Relaxed structures from a DFT study of these cases:
- the reaction Hf(NMe2)4 → Hf(NMe2)3* + NMe2* (Hf(NMe2)4 = tetrakis(dimethylamido)hafnium) at a full inhibitor layer of aniline (bound by aniline + OH* → C6H6N* + H2O; 4.2 per nm²), less one molecule per cell, on Cu2O(100) with 5.6 bridging OH per nm² (a model of copper's native oxide)
- the reaction O-H* + Hf(NMe2)4 → O-Hf(NMe2)3* + HNMe2 (Hf(NMe2)4 = tetrakis(dimethylamido)hafnium) at a full inhibitor layer of aniline (bound by aniline + OH* → C6H6N* + H2O; 4.2 per nm²), less one molecule per cell, on Cu2O(100) with 5.6 bridging OH per nm² (a model of copper's native oxide)
- tetrakis(dimethylamido)hafnium adsorbed on a full inhibitor layer of aniline (bound by aniline + OH* → C6H6N* + H2O; 4.2 per nm²), less one molecule per cell, on Cu2O(100) with 5.6 bridging OH per nm² (a model of copper's native oxide)
- the reaction [C6H6N]* + Hf(NMe2)4 → NMe2* + [C6H6N]Hf(NMe2)3 (Hf(NMe2)4 = tetrakis(dimethylamido)hafnium) at a full inhibitor layer of aniline (bound by aniline + OH* → C6H6N* + H2O; 4.2 per nm²), less one molecule per cell, on Cu2O(100) with 5.6 bridging OH per nm² (a model of copper's native oxide)
- the reaction [C6H6N]* + Hf(NMe2)4 → NMe2* + [C6H6N]Hf(NMe2)3 (Hf(NMe2)4 = tetrakis(dimethylamido)hafnium) at a full inhibitor layer of aniline (bound by aniline + OH* → C6H6N* + H2O; 4.2 per nm²) on Cu2O(100) with 5.6 bridging OH per nm² (a model of copper's native oxide)
- tetrakis(dimethylamido)hafnium adsorbed on a full inhibitor layer of aniline (bound by aniline + OH* → C6H6N* + H2O; 4.2 per nm²) on Cu2O(100) with 5.6 bridging OH per nm² (a model of copper's native oxide)
- the reaction O-H* + Hf(NMe2)4 → O-Hf(NMe2)3* + HNMe2 (Hf(NMe2)4 = tetrakis(dimethylamido)hafnium) at a full inhibitor layer of aniline (bound by aniline + OH* → C6H6N* + H2O; 4.2 per nm²) on Cu2O(100) with 5.6 bridging OH per nm² (a model of copper's native oxide)
- the reaction Hf(NMe2)4 → Hf(NMe2)3* + NMe2* (Hf(NMe2)4 = tetrakis(dimethylamido)hafnium) at a full inhibitor layer of aniline (bound by aniline + OH* → C6H6N* + H2O; 4.2 per nm²) on Cu2O(100) with 5.6 bridging OH per nm² (a model of copper's native oxide)

They can include metastable forms and reference structures, such as a clean host or a free molecule. Learned potentials proposed many of the starting structures, and made any amorphous part.

A slab (C38Cu64H65HfN9O35), relaxed in r2SCAN+rVV10 with the first 56 atoms held:
212
Lattice="11.9648 0 0 0 11.9648 0 0 0 32.5" pbc="T T F"
H 2.984 0.804 6.008
H 8.967 0.816 6.012
H 5.975 3.802 6.002
H 11.955 3.81 6.005
H 2.991 6.791 6.003
H 8.97 6.787 6
H 5.982 9.79 6.003
H 11.963 9.783 6.015
O 5.976 2.989 6.521
O 11.957 2.994 6.521
O 2.989 5.976 6.522
O 8.971 5.975 6.521
O 5.98 8.975 6.521
O 11.962 8.967 6.53
O 2.984 11.954 6.526
O 8.966 11.963 6.525
Cu 1.565 0.014 7.71
Cu 4.402 0.014 7.711
Cu 7.549 0.019 7.711
Cu 10.384 0.017 7.71
Cu 1.411 3.013 7.706
Cu 4.558 3.011 7.706
Cu 7.394 3.013 7.707
Cu 10.54 3.014 7.707
Cu 1.57 6.001 7.707
Cu 4.406 5.999 7.708
Cu 7.552 5.999 7.706
Cu 10.388 6.001 7.708
Cu 1.416 8.988 7.714
Cu 4.563 8.997 7.707
Cu 7.397 8.995 7.708
Cu 10.542 8.988 7.713
O 5.975 0.001 8.656
O 2.984 2.989 8.651
O 8.967 2.991 8.653
O 5.98 5.982 8.652
O 11.962 5.983 8.652
O 2.992 8.972 8.655
O 8.968 8.971 8.656
O 11.957 11.963 8.655
Cu 2.983 1.487 9.713
Cu 5.978 1.505 9.71
Cu 8.969 1.488 9.714
Cu 11.959 1.503 9.708
Cu 2.985 4.491 9.708
Cu 5.98 4.481 9.716
Cu 8.97 4.493 9.71
Cu 11.96 4.482 9.714
Cu 2.989 7.469 9.715
Cu 5.978 7.486 9.708
Cu 8.969 7.469 9.718
Cu 11.961 7.485 9.71
Cu 2.986 10.476 9.71
Cu 5.977 10.463 9.717
Cu 8.969 10.476 9.71
Cu 11.958 10.46 9.715
O 6.019 2.994 10.782
O 11.961 2.994 10.796
O 2.968 5.975 10.802
O 9.004 5.975 10.803
O 6.025 8.973 10.793
O 11.957 8.971 10.786
O 2.952 11.961 10.779
O 8.963 11.958 10.78
Cu 1.463 0.07 11.849
Cu 1.52 3.008 11.833
Cu 4.527 3.017 11.845
Cu 7.518 2.988 11.842
Cu 4.497 6.016 11.84
Cu 1.516 8.935 11.816
Cu 4.462 11.954 11.817
Cu 7.471 11.953 11.846
Cu 10.438 0.069 11.865
Cu 10.472 2.987 11.878
Cu 10.492 5.933 11.898
Cu 1.493 5.96 11.922
Cu 7.514 6.023 11.891
Cu 4.526 8.939 11.862
Cu 7.524 8.933 11.869
Cu 10.498 8.929 11.905
O 5.955 0.008 12.876
O 11.932 0.174 12.911
O 8.978 2.935 12.947
O 3.027 3.002 12.897
O 5.989 6.122 12.927
O 3.004 8.868 12.892
O 11.961 5.945 13.015
O 9.003 8.836 12.967
Cu 0.157 10.458 13.66
Cu 3.098 10.505 13.744
Cu 8.893 1.314 13.832
Cu 3.132 1.409 13.822
Cu 6.08 1.579 13.815
Cu 6.146 4.495 13.785
Cu 3.11 7.271 13.838
Cu 6.132 10.408 13.828
Cu 0.35 1.672 13.916
Cu 8.963 4.508 13.925
Cu 3.145 4.568 13.873
Cu 9.141 7.244 13.913
Cu 0.138 7.588 13.88
Cu 6.081 7.704 13.906
Cu 9.057 10.446 13.86
Cu 0.31 4.392 13.978
O 6.294 3.042 14.918
N 0.479 9.097 14.941
O 3.087 11.912 14.95
O 8.928 11.864 15.031
N 3.496 5.935 15.115
N 6.389 9.088 15.144
H 1.483 9.188 15.113
N 0.69 3.005 15.201
H 4.514 5.895 15.197
N 9.403 5.851 15.164
H 10.412 5.714 15.264
H 1.688 3.074 15.402
H 7.385 9.122 15.369
H 10.099 2.355 15.496
H 3.852 11.84 15.535
H 5.616 3.057 15.605
H 9.69 11.906 15.627
H 3.848 8.464 15.673
H 6.885 6.509 15.837
H 1.076 6.795 15.956
H 10.274 8.015 16.035
C 11.742 9.565 16.092
C 5.657 9.417 16.315
C 10.605 2.539 16.442
C 11.952 2.909 16.426
C 2.969 5.896 16.433
H 1.103 11.236 16.403
C 8.857 5.942 16.47
C 10.596 8.916 16.544
C 4.319 9.046 16.463
C 7.533 6.329 16.693
C 1.703 6.393 16.748
H 4.956 0.97 16.773
C 0.214 10.719 16.76
H 3.989 2.463 16.875
H 4.746 5.003 17.231
H 7.306 10.443 17.239
H 10.698 5.372 17.42
C 6.273 10.129 17.354
C 4.354 1.593 17.459
H 6.922 2.054 17.482
C 3.762 5.393 17.469
H 8.884 2.093 17.612
C 9.921 2.4 17.636
C 0.623 3.167 17.644
H 1.661 3.487 17.65
C 9.678 5.711 17.577
C 3.61 9.371 17.613
C 9.889 9.402 17.639
H 6.171 3.64 17.701
H 2.576 9.058 17.708
H 3.478 1.011 17.755
C 11.462 11.21 17.841
C 7.065 6.544 17.983
H 9.014 8.862 17.985
C 1.274 6.437 18.069
H 6.047 6.888 18.13
C 6.351 2.671 18.191
H 11.789 0.158 18.327
H 0.303 6.866 18.292
C 10.312 10.557 18.285
C 5.565 10.434 18.508
N 5.139 1.989 18.594
C 4.229 10.067 18.644
C 10.553 2.66 18.848
C 11.885 3.056 18.838
C 3.326 5.42 18.787
C 9.203 5.911 18.865
H 7.004 2.88 19.049
C 2.081 5.96 19.096
C 7.9 6.345 19.079
H 9.758 10.948 19.13
H 6.059 10.97 19.311
H 3.685 10.321 19.544
H 7.827 0.591 19.562
H 3.965 5.014 19.564
H 9.866 5.732 19.704
H 1.722 0.389 19.767
H 2.428 2.006 19.83
H 10.01 2.574 19.781
H 0.422 3.298 19.768
H 1.742 6.004 20.124
H 7.537 6.528 20.082
C 2.175 1.128 20.446
C 7.871 0.405 20.638
Hf 4.956 1.72 20.607
H 8.031 11.29 20.784
H 8.763 0.915 21.032
N 3.351 0.614 21.116
H 6.756 4.09 21.106
H 1.399 1.453 21.155
H 5.612 5.437 21.194
N 6.665 0.856 21.288
H 2.576 10.641 21.446
N 4.785 3.523 21.58
C 5.88 4.467 21.643
H 3.285 4.986 21.896
C 3.066 11.465 21.986
H 2.798 3.313 22.228
C 3.63 4.018 22.295
H 3.988 11.078 22.423
C 6.721 0.672 22.727
H 6.189 4.666 22.681
H 2.392 11.753 22.806
H 6.821 11.576 23
H 5.807 1.05 23.202
H 7.566 1.213 23.176
H 3.847 4.177 23.364

A slab (C38Cu64H65HfN9O35), relaxed in r2SCAN+rVV10 with the first 56 atoms held:
212
Lattice="11.9648 0 0 0 11.9648 0 0 0 32.5" pbc="T T F"
H 2.984 0.804 6.008
H 8.967 0.816 6.012
H 5.975 3.802 6.002
H 11.955 3.81 6.005
H 2.991 6.791 6.003
H 8.97 6.787 6
H 5.982 9.79 6.003
H 11.963 9.783 6.015
O 5.976 2.989 6.521
O 11.957 2.994 6.521
O 2.989 5.976 6.522
O 8.971 5.975 6.521
O 5.98 8.975 6.521
O 11.962 8.967 6.53
O 2.984 11.954 6.526
O 8.966 11.963 6.525
Cu 1.565 0.014 7.71
Cu 4.402 0.014 7.711
Cu 7.549 0.019 7.711
Cu 10.384 0.017 7.71
Cu 1.411 3.013 7.706
Cu 4.558 3.011 7.706
Cu 7.394 3.013 7.707
Cu 10.54 3.014 7.707
Cu 1.57 6.001 7.707
Cu 4.406 5.999 7.708
Cu 7.552 5.999 7.706
Cu 10.388 6.001 7.708
Cu 1.416 8.988 7.714
Cu 4.563 8.997 7.707
Cu 7.397 8.995 7.708
Cu 10.542 8.988 7.713
O 5.975 0.001 8.656
O 2.984 2.989 8.651
O 8.967 2.991 8.653
O 5.98 5.982 8.652
O 11.962 5.983 8.652
O 2.992 8.972 8.655
O 8.968 8.971 8.656
O 11.957 11.963 8.655
Cu 2.983 1.487 9.713
Cu 5.978 1.505 9.71
Cu 8.969 1.488 9.714
Cu 11.959 1.503 9.708
Cu 2.985 4.491 9.708
Cu 5.98 4.481 9.716
Cu 8.97 4.493 9.71
Cu 11.96 4.482 9.714
Cu 2.989 7.469 9.715
Cu 5.978 7.486 9.708
Cu 8.969 7.469 9.718
Cu 11.961 7.485 9.71
Cu 2.986 10.476 9.71
Cu 5.977 10.463 9.717
Cu 8.969 10.476 9.71
Cu 11.958 10.46 9.715
O 5.987 2.993 10.782
O 11.955 2.994 10.79
O 2.969 5.976 10.804
O 9.025 5.976 10.803
O 0.044 8.971 10.789
O 5.99 8.971 10.789
O 2.965 11.96 10.783
O 8.951 11.959 10.781
Cu 4.462 0.001 11.844
Cu 7.451 0.003 11.841
Cu 1.47 0.073 11.846
Cu 1.497 3.009 11.839
Cu 7.489 2.997 11.834
Cu 4.495 5.999 11.847
Cu 7.511 8.933 11.833
Cu 10.438 0.061 11.854
Cu 4.503 3.016 11.857
Cu 10.467 2.997 11.866
Cu 1.508 5.98 11.94
Cu 7.524 6.006 11.879
Cu 10.521 5.962 11.895
Cu 1.544 8.944 11.86
Cu 4.524 8.941 11.907
Cu 10.53 8.943 11.88
O 5.955 0.026 12.903
O 11.935 0.173 12.9
O 2.998 3.012 12.898
O 8.966 2.962 12.918
O 5.999 6.06 12.919
O 9.01 8.857 12.905
O 0.014 5.996 13.034
O 3.017 8.877 12.963
Cu 6.165 10.334 13.713
Cu 0.152 10.454 13.658
Cu 8.875 1.329 13.78
Cu 3.089 1.438 13.839
Cu 6.133 4.439 13.798
Cu 3.11 10.511 13.817
Cu 9.033 10.466 13.804
Cu 6.054 1.594 13.861
Cu 0.254 1.682 13.926
Cu 3.097 4.578 13.868
Cu 8.996 4.552 13.865
Cu 3.165 7.295 13.918
Cu 9.126 7.272 13.86
Cu 0.137 7.627 13.927
Cu 6.097 7.624 13.924
Cu 0.256 4.421 13.992
O 6.114 3.039 15.019
N 0.42 9.136 15.006
O 8.879 11.884 14.978
O 3.039 11.956 14.969
N 3.526 5.902 15.136
N 9.439 5.888 15.108
N 6.414 9.039 15.098
N 0.523 3.018 15.229
H 4.54 5.777 15.185
H 10.456 5.802 15.182
H 1.409 9.257 15.235
H 7.402 9.118 15.343
H 9.88 2.537 15.394
H 6.94 3.037 15.521
H 1.51 3.053 15.487
H 3.751 11.93 15.624
H 9.622 11.925 15.599
H 6.866 6.169 15.845
H 10.114 8.121 15.941
H 4.038 8.191 16.014
H 1.256 6.959 16.119
C 5.626 9.627 16.123
C 11.592 9.655 16.071
C 10.348 2.675 16.368
C 11.717 2.947 16.418
C 8.923 5.957 16.425
C 10.396 9.041 16.439
H 0.938 11.327 16.445
C 3.028 5.793 16.461
C 4.372 9.118 16.468
H 7.056 11.192 16.5
C 7.561 6.123 16.681
C 0.012 10.833 16.732
C 6.082 10.79 16.766
C 1.843 6.417 16.856
H 4.676 4.575 17.109
H 10.864 5.746 17.317
C 3.773 5.093 17.419
C 9.588 9.584 17.432
C 3.562 9.786 17.382
H 8.535 2.341 17.456
C 9.595 2.568 17.526
C 9.807 5.909 17.506
H 2.591 9.372 17.636
C 0.347 3.131 17.67
H 1.405 3.367 17.732
H 8.672 9.071 17.711
C 11.161 11.379 17.714
C 5.268 11.451 17.674
C 7.103 6.27 17.985
C 3.993 10.967 17.973
H 5.625 0.399 18.136
C 9.96 10.763 18.067
H 11.461 0.335 18.201
C 1.444 6.388 18.188
H 6.044 6.422 18.161
H 0.533 6.902 18.476
C 3.372 5.075 18.748
H 3.362 11.503 18.673
C 10.189 2.751 18.77
C 11.547 3.042 18.828
C 9.346 6.048 18.805
H 9.328 11.2 18.831
C 2.211 5.732 19.145
C 7.992 6.238 19.055
H 5.669 8.731 19.19
H 4.034 1.811 19.42
H 3.976 4.548 19.478
H 0.793 9.063 19.545
H 10.054 6.004 19.625
H 1.372 10.73 19.588
H 9.599 2.688 19.675
H 0.061 3.21 19.787
H 4.171 8.145 19.934
H 1.65 1.479 20.03
H 7.631 6.36 20.069
C 5.17 8.531 20.149
H 1.906 5.727 20.184
C 0.948 9.931 20.204
H 6.87 10.628 20.251
H 5.283 1.064 20.437
C 4.297 1.537 20.457
H 11.917 10.267 20.531
H 5.743 7.736 20.654
N 3.318 0.655 21.043
H 4.387 2.477 21.023
N 5.092 9.722 20.962
C 2.001 1.26 21.05
C 6.397 10.304 21.193
N 1.814 9.618 21.32
H 1.264 0.592 21.512
H 1.987 2.207 21.613
H 1.087 7.654 21.594
H 7.084 9.591 21.676
Hf 3.49 10.7 21.727
H 6.327 11.178 21.852
C 1.256 8.582 22.161
H 0.287 8.879 22.592
H 1.93 8.352 22.989
N 3.771 10.74 23.745
H 4.683 8.849 23.797
H 2.961 0.687 24.049
C 4.384 9.652 24.477
C 3.409 11.835 24.62
H 5.284 9.981 25.019
H 4.284 0.276 25.15
H 3.697 9.223 25.223
H 2.684 11.521 25.387

A slab (C38Cu64H65HfN9O35), relaxed in r2SCAN+rVV10 with the first 56 atoms held:
212
Lattice="11.9648 0 0 0 11.9648 0 0 0 32.5" pbc="T T F"
H 2.984 0.804 6.008
H 8.967 0.816 6.012
H 5.975 3.802 6.002
H 11.955 3.81 6.005
H 2.991 6.791 6.003
H 8.97 6.787 6
H 5.982 9.79 6.003
H 11.963 9.783 6.015
O 5.976 2.989 6.521
O 11.957 2.994 6.521
O 2.989 5.976 6.522
O 8.971 5.975 6.521
O 5.98 8.975 6.521
O 11.962 8.967 6.53
O 2.984 11.954 6.526
O 8.966 11.963 6.525
Cu 1.565 0.014 7.71
Cu 4.402 0.014 7.711
Cu 7.549 0.019 7.711
Cu 10.384 0.017 7.71
Cu 1.411 3.013 7.706
Cu 4.558 3.011 7.706
Cu 7.394 3.013 7.707
Cu 10.54 3.014 7.707
Cu 1.57 6.001 7.707
Cu 4.406 5.999 7.708
Cu 7.552 5.999 7.706
Cu 10.388 6.001 7.708
Cu 1.416 8.988 7.714
Cu 4.563 8.997 7.707
Cu 7.397 8.995 7.708
Cu 10.542 8.988 7.713
O 5.975 0.001 8.656
O 2.984 2.989 8.651
O 8.967 2.991 8.653
O 5.98 5.982 8.652
O 11.962 5.983 8.652
O 2.992 8.972 8.655
O 8.968 8.971 8.656
O 11.957 11.963 8.655
Cu 2.983 1.487 9.713
Cu 5.978 1.505 9.71
Cu 8.969 1.488 9.714
Cu 11.959 1.503 9.708
Cu 2.985 4.491 9.708
Cu 5.98 4.481 9.716
Cu 8.97 4.493 9.71
Cu 11.96 4.482 9.714
Cu 2.989 7.469 9.715
Cu 5.978 7.486 9.708
Cu 8.969 7.469 9.718
Cu 11.961 7.485 9.71
Cu 2.986 10.476 9.71
Cu 5.977 10.463 9.717
Cu 8.969 10.476 9.71
Cu 11.958 10.46 9.715
O 6.01 2.993 10.784
O 11.959 2.993 10.795
O 2.963 5.974 10.802
O 9.002 5.975 10.804
O 6.039 8.974 10.793
O 11.936 8.97 10.786
O 2.98 11.961 10.778
O 8.939 11.958 10.779
Cu 1.48 0.059 11.833
Cu 10.429 0.06 11.839
Cu 1.513 3.002 11.838
Cu 7.511 2.991 11.841
Cu 4.495 6.02 11.836
Cu 1.502 8.932 11.803
Cu 4.531 8.938 11.846
Cu 4.483 11.953 11.829
Cu 4.521 3.014 11.855
Cu 10.471 2.991 11.879
Cu 1.488 5.95 11.923
Cu 10.486 5.927 11.905
Cu 7.51 6.029 11.889
Cu 7.53 8.927 11.881
Cu 10.482 8.916 11.912
Cu 7.465 11.955 11.866
O 5.961 0.013 12.912
O 11.933 0.146 12.871
O 3.017 2.995 12.903
O 8.974 2.951 12.945
O 5.985 6.131 12.926
O 3 8.873 12.863
O 11.958 5.93 13.019
O 8.998 8.822 12.994
Cu 0.147 10.448 13.655
Cu 3.09 10.503 13.724
Cu 8.974 1.34 13.845
Cu 3.122 1.396 13.814
Cu 6.117 1.592 13.83
Cu 6.17 4.511 13.79
Cu 3.108 7.29 13.826
Cu 0.285 1.638 13.906
Cu 3.133 4.569 13.865
Cu 9.158 7.237 13.948
Cu 0.123 7.575 13.879
Cu 6.101 7.706 13.913
Cu 6.159 10.416 13.862
Cu 9.099 10.44 13.868
Cu 0.27 4.366 13.981
Cu 8.989 4.505 13.95
O 6.362 3.061 14.918
N 0.48 9.088 14.931
O 3.107 11.897 14.941
O 9.04 11.876 15.023
N 3.492 5.949 15.091
H 1.488 9.168 15.081
N 0.658 2.963 15.184
N 9.428 5.843 15.197
H 4.511 5.909 15.168
N 6.431 9.083 15.156
H 1.668 3.014 15.326
H 10.437 5.709 15.299
H 7.432 9.105 15.36
H 3.904 11.829 15.483
H 5.723 3.075 15.64
H 9.818 11.905 15.598
H 10.063 2.368 15.696
H 3.872 8.524 15.682
H 6.913 6.508 15.871
H 1.074 6.8 15.947
H 10.318 7.987 16.103
C 11.78 9.546 16.108
C 2.972 5.905 16.412
C 5.728 9.359 16.357
H 1.145 11.221 16.375
C 0.046 2.866 16.459
C 8.877 5.913 16.503
C 4.382 9.017 16.507
C 10.662 2.528 16.592
C 10.659 8.885 16.604
H 5.209 0.795 16.704
C 7.553 6.301 16.726
C 1.707 6.398 16.735
H 4.085 2.174 16.825
C 0.276 10.697 16.766
H 4.759 5.019 17.194
H 7.424 10.274 17.311
C 4.535 1.336 17.395
C 3.773 5.402 17.44
C 6.387 9.974 17.43
H 7.036 2.117 17.471
H 1.835 3.397 17.53
H 10.713 5.326 17.454
C 0.794 3.1 17.616
C 9.692 5.658 17.611
H 3.724 0.656 17.669
H 6.069 3.58 17.72
C 3.716 9.254 17.702
C 10.004 9.355 17.738
C 10.087 2.401 17.846
H 2.677 8.961 17.801
H 9.043 2.126 17.922
C 11.575 11.17 17.887
C 7.075 6.481 18.018
C 1.284 6.435 18.058
H 9.15 8.805 18.12
C 6.375 2.63 18.186
H 6.058 6.829 18.166
H 0.314 6.86 18.289
H 11.924 0.111 18.37
C 10.453 10.503 18.379
N 5.254 1.79 18.552
C 5.721 10.192 18.628
C 3.344 5.422 18.76
C 4.384 9.833 18.774
C 0.204 2.995 18.869
C 9.206 5.822 18.9
C 10.833 2.633 18.995
H 6.981 2.901 19.06
C 2.098 5.954 19.078
C 7.899 6.246 19.115
H 9.943 10.878 19.258
H 7.84 0.474 19.535
H 3.987 5.012 19.532
H 6.248 10.647 19.46
H 2.418 1.306 19.551
H 0.798 3.211 19.75
H 9.863 5.621 19.739
H 3.875 10.008 19.713
H 1.977 11.575 19.763
H 10.374 2.552 19.973
H 1.761 5.988 20.107
H 7.527 6.397 20.121
C 2.267 0.522 20.306
C 7.964 0.403 20.618
Hf 5.005 1.519 20.56
H 1.408 0.833 20.92
H 8.832 1.019 20.902
H 8.224 11.324 20.857
N 3.464 0.327 21.098
H 6.681 3.969 21.195
H 5.48 5.268 21.24
N 6.763 0.821 21.303
N 4.708 3.309 21.52
C 5.755 4.295 21.678
H 2.999 10.321 21.712
H 3.12 4.691 21.764
H 2.7 2.99 22.046
C 3.294 11.297 22.128
C 3.489 3.736 22.171
C 6.917 0.768 22.744
H 5.983 4.477 22.741
H 4.224 11.154 22.681
H 2.51 11.587 22.844
H 7.753 1.396 23.086
H 7.108 11.709 23.098
H 6.012 1.13 23.244
H 3.635 3.889 23.253

A slab (C30Cu64H41N5O35), relaxed in r2SCAN+rVV10 with the first 56 atoms held:
175
Lattice="11.9648 0 0 0 11.9648 0 0 0 27.5" pbc="T T F"
H 2.984 0.804 6.008
H 8.967 0.816 6.012
H 5.975 3.802 6.002
H 11.955 3.81 6.005
H 2.991 6.791 6.003
H 8.97 6.787 6
H 5.982 9.79 6.003
H 11.963 9.783 6.015
O 5.976 2.989 6.521
O 11.957 2.994 6.521
O 2.989 5.976 6.522
O 8.971 5.975 6.521
O 5.98 8.975 6.521
O 11.962 8.967 6.53
O 2.984 11.954 6.526
O 8.966 11.963 6.525
Cu 1.565 0.014 7.71
Cu 4.402 0.014 7.711
Cu 7.549 0.019 7.711
Cu 10.384 0.017 7.71
Cu 1.411 3.013 7.706
Cu 4.558 3.011 7.706
Cu 7.394 3.013 7.707
Cu 10.54 3.014 7.707
Cu 1.57 6.001 7.706
Cu 4.406 5.999 7.708
Cu 7.552 5.999 7.706
Cu 10.388 6.001 7.708
Cu 1.416 8.988 7.714
Cu 4.563 8.997 7.706
Cu 7.397 8.995 7.708
Cu 10.542 8.988 7.713
O 5.975 0.001 8.656
O 2.984 2.989 8.651
O 8.967 2.991 8.653
O 5.98 5.982 8.652
O 11.962 5.983 8.652
O 2.992 8.972 8.655
O 8.968 8.971 8.656
O 11.957 11.963 8.655
Cu 2.983 1.487 9.713
Cu 5.978 1.505 9.71
Cu 8.969 1.488 9.714
Cu 11.959 1.503 9.708
Cu 2.985 4.491 9.708
Cu 5.98 4.481 9.716
Cu 8.97 4.493 9.71
Cu 11.96 4.482 9.714
Cu 2.989 7.469 9.715
Cu 5.978 7.486 9.708
Cu 8.969 7.469 9.718
Cu 11.961 7.485 9.71
Cu 2.986 10.476 9.71
Cu 5.977 10.463 9.717
Cu 8.969 10.476 9.71
Cu 11.958 10.46 9.715
O 5.992 2.994 10.784
O 11.96 2.994 10.791
O 2.978 5.975 10.803
O 9.015 5.976 10.803
O 0.026 8.971 10.79
O 5.992 8.973 10.791
O 2.961 11.959 10.782
O 8.961 11.958 10.779
Cu 4.464 0.015 11.831
Cu 7.464 0.021 11.837
Cu 1.506 2.992 11.84
Cu 7.494 3.004 11.839
Cu 4.505 6 11.846
Cu 7.506 8.943 11.848
Cu 1.471 0.063 11.851
Cu 10.441 0.055 11.859
Cu 4.509 3.007 11.861
Cu 10.474 2.996 11.87
Cu 1.51 5.968 11.929
Cu 7.521 6.013 11.887
Cu 10.512 5.954 11.888
Cu 1.531 8.941 11.854
Cu 4.516 8.946 11.895
Cu 10.514 8.942 11.887
O 5.961 0.077 12.883
O 11.936 0.156 12.906
O 3.003 2.972 12.906
O 8.973 2.965 12.924
O 6 6.086 12.93
O 9 8.858 12.925
O 0.011 5.973 13.015
O 3.007 8.876 12.952
Cu 0.167 10.449 13.676
Cu 6.119 10.404 13.729
Cu 8.892 1.343 13.803
Cu 6.147 4.464 13.805
Cu 3.154 10.496 13.827
Cu 9.031 10.471 13.818
Cu 3.128 1.402 13.859
Cu 6.063 1.631 13.861
Cu 0.275 1.662 13.924
Cu 8.999 4.547 13.885
Cu 3.112 4.55 13.856
Cu 3.174 7.283 13.89
Cu 9.146 7.263 13.864
Cu 0.125 7.611 13.897
Cu 6.054 7.678 13.902
Cu 0.256 4.402 13.975
O 6.129 3.068 15.028
N 0.438 9.105 14.989
O 3.134 11.925 15.005
O 8.884 11.89 14.992
N 3.525 5.887 15.112
N 9.433 5.885 15.13
N 6.362 9.099 15.087
N 0.566 3.007 15.209
H 4.538 5.769 15.179
H 10.444 5.773 15.236
H 1.431 9.194 15.21
H 7.354 9.168 15.322
H 1.559 3.052 15.436
H 9.927 2.52 15.461
H 6.956 3.057 15.529
H 3.892 11.898 15.605
H 9.624 11.92 15.616
H 6.881 6.419 15.77
H 10.085 8.159 15.902
H 1.186 6.863 16.003
H 4.028 8.156 15.993
C 11.64 9.614 16.081
C 5.595 9.603 16.173
C 10.432 2.64 16.418
C 11.802 2.916 16.422
C 3.007 5.809 16.431
C 8.877 5.982 16.431
C 10.416 9.044 16.432
C 4.367 9.038 16.524
H 1.071 11.199 16.512
C 7.53 6.291 16.633
H 7 11.173 16.614
C 1.784 6.388 16.776
C 0.124 10.741 16.787
C 6.05 10.722 16.89
H 4.707 4.722 17.17
C 3.769 5.2 17.435
H 10.741 5.55 17.406
C 9.641 9.59 17.45
C 9.701 5.828 17.548
C 3.598 9.585 17.544
H 8.664 2.285 17.57
C 9.726 2.511 17.603
C 0.479 3.081 17.652
H 1.538 3.317 17.675
H 8.7 9.117 17.712
H 2.65 9.123 17.799
C 11.309 11.286 17.797
C 7.034 6.491 17.915
C 5.278 11.259 17.911
H 5.993 6.765 18.045
C 1.363 6.411 18.099
C 10.077 10.721 18.129
C 4.042 10.704 18.239
H 11.655 0.208 18.314
H 0.426 6.899 18.346
H 5.643 0.162 18.449
C 10.37 2.668 18.826
C 11.729 2.96 18.838
C 3.344 5.23 18.757
C 9.2 6.015 18.828
H 9.471 11.16 18.913
C 7.867 6.36 19.022
H 3.438 11.133 19.029
C 2.144 5.845 19.101
H 3.962 4.775 19.522
H 9.862 5.89 19.677
H 9.818 2.577 19.753
H 0.283 3.097 19.78
H 7.48 6.525 20.02
H 1.822 5.882 20.134
